Computed properties of Ga4SeSTe4 (Cm)

This crystal was built from Ga2SeTe2 (Imm2; itself a constructed crystal) by replacing 50% of the Se by S in an ordered pattern.

We optimised the atoms and lattice with plane-wave r2SCAN in VASP, keeping the symmetry. For comparison we relaxed it with the hybrid HSE06 (VASP) and PBEsol (VASP).

Computing times, on virtual CPUs of a shared AMD EPYC server
Method | k-points | One run
r2SCAN (VASP) | 4×4×4 | not given
r2SCAN (GPAW) | 4×4×4 | 7.8 min on 2 CPUs
PBEsol (VASP) | 4×4×4 | not given
GLLB-SC (GPAW) | 4×4×4 | 4.4 min on 2 CPUs
MVS (VASP) | 4×4×4 | not given
r2SCANh (VASP) | 2×2×2 | not given
HSE06 (VASP) | 2×2×2 | not given
One run is the wall time to compute the 10-atom cell from scratch, at fixed geometry with those k-points, plus any analysis of its bands, orbitals and charges, which differs between methods. Semilocal runs correct the energies, forces and stresses of HSE06 (VASP) for a coarse k-mesh, and a single run's time leaves them out.

Spin-orbit coupling is left out of the properties listed below, though the crystal holds Te. The formation energy's elemental references include the S8 molecule. The HSE06 k-mesh is coarse, which can put its gap about 0.05 eV off.

{"space_group": "Cm (No. 8)", "abc_angstrom": [7.233, 12.114, 7.229], "angles": [90, 110.18, 90], "sites": [["Ga", "4b", 0.0002, 0.3447, 0.4991], ["Ga", "4b", 0.0019, 0.1507, 0.9995], ["S", "2a", 0.1082, 0, 0.8891], ["Se", "2a", 0.6197, 0, 0.3799], ["Te", "4b", 0.1088, 0.1539, 0.3919], ["Te", "4b", 0.109, 0.3424, 0.8912]]}

Property | r2SCAN | HSE06 | PBEsol
Band gap (eV) | 1.66 | 2.20 | 1.11
Formation energy (eV/atom) | −0.505 | −0.512 | −0.368
Volume per atom (Å³) | 29.72 | 29.88 | 28.43
Bulk modulus (GPa) | 27 | n/a | 27
Harmonic-mean electron mass (m_e) | n/a | n/a | 0.283
Harmonic-mean hole mass (m_e) | 0.44 | 0.45 | 0.32

In r2SCAN the gap is nearly direct in this ordered cell; the valence edge is mainly Se p and Te p; the conduction edge is mainly Ga s and Te p. LDA in the program GPAW disagrees on the harmonic-mean electron mass, giving 0.129 m_e.

At 0 K, PBEsol finds no imaginary vibration at the zone centre.